Relaxed point defects in SrHgCd2 (Cmcm)

Each is one defect in a periodic cell, named by the atoms that it adds and removes. Nearby atoms may have rearranged, and its site needn't be the most stable one. Unless it was free, the lattice is the bulk crystal's, which may come from another functional.

One interstitial Ni atom (Cd32Hg16NiSr16), relaxed in r2SCAN with the lattice free:
65
Lattice="-9.7683 0 -7.8795 0 11.0692 7.8795 19.5367 22.1385 15.759" pbc="T T T"
Ni -4.876 5.213 -1.965
Hg -7.331 7.949 -1.965
Cd -4.876 7.193 -0.35
Cd 0.085 4.086 0.487
Cd -7.274 9.643 0.494
Cd -2.479 9.643 0.494
Sr -2.42 6.385 1.965
Sr 2.435 6.385 1.984
Hg 0.008 8.647 1.975
Sr -4.876 11.933 2.034
Sr 0.008 11.913 1.975
Hg 2.451 3.101 2.06
Hg -4.876 8.663 2.121
Cd -2.409 9.648 3.484
Cd 2.494 9.643 3.456
Cd -4.876 15.249 3.515
Cd 0.085 15.156 3.462
Cd 4.892 7.193 4.3
Cd -0.016 6.947 4.404
Cd -2.405 12.449 4.444
Cd 2.486 12.508 4.383
Sr 0.053 10.181 5.915
Sr 4.892 10.296 5.915
Hg 0.088 13.426 5.915
Hg 4.892 13.539 5.915
Sr -2.215 15.689 5.915
Sr 2.467 15.76 5.915
Sr 7.317 15.76 5.915
Hg -2.421 19.018 5.915
Hg 2.448 19.028 5.915
Cd 2.486 12.508 7.446
Cd 7.298 12.508 7.446
Cd 0.031 18.017 7.425
Cd 4.892 17.977 7.39
Cd 2.424 20.717 8.345
Cd 7.36 20.717 8.345
Cd 4.892 15.172 8.413
Cd 9.698 15.156 8.367
Hg 4.892 19.732 9.709
Sr 12.204 17.455 9.845
Sr 4.892 23.002 9.795
Hg 7.333 14.171 9.94
Sr 7.349 17.455 9.864
Hg 9.776 19.716 9.854
Sr 9.776 22.982 9.854
Cd 7.29 20.713 11.336
Cd 4.892 26.241 11.296
Cd 9.698 26.225 11.342
Cd 12.192 20.717 11.364
Cd 9.8 18.017 12.283
Cd 14.66 17.977 12.319
Cd 12.189 23.518 12.323
Cd 7.298 23.577 12.263
Sr 9.731 21.25 13.794
Sr 14.66 21.286 13.794
Hg 9.696 24.496 13.794
Hg 14.66 24.593 13.794
Sr 11.999 26.758 13.794
Hg 7.336 30.098 13.794
Cd 12.189 23.518 15.265
Cd 17.132 23.518 15.265
Cd 9.753 29.086 15.305
Cd 14.66 26.318 16.194
Hg 12.219 25.24 17.649
Hg 17.102 25.24 17.649
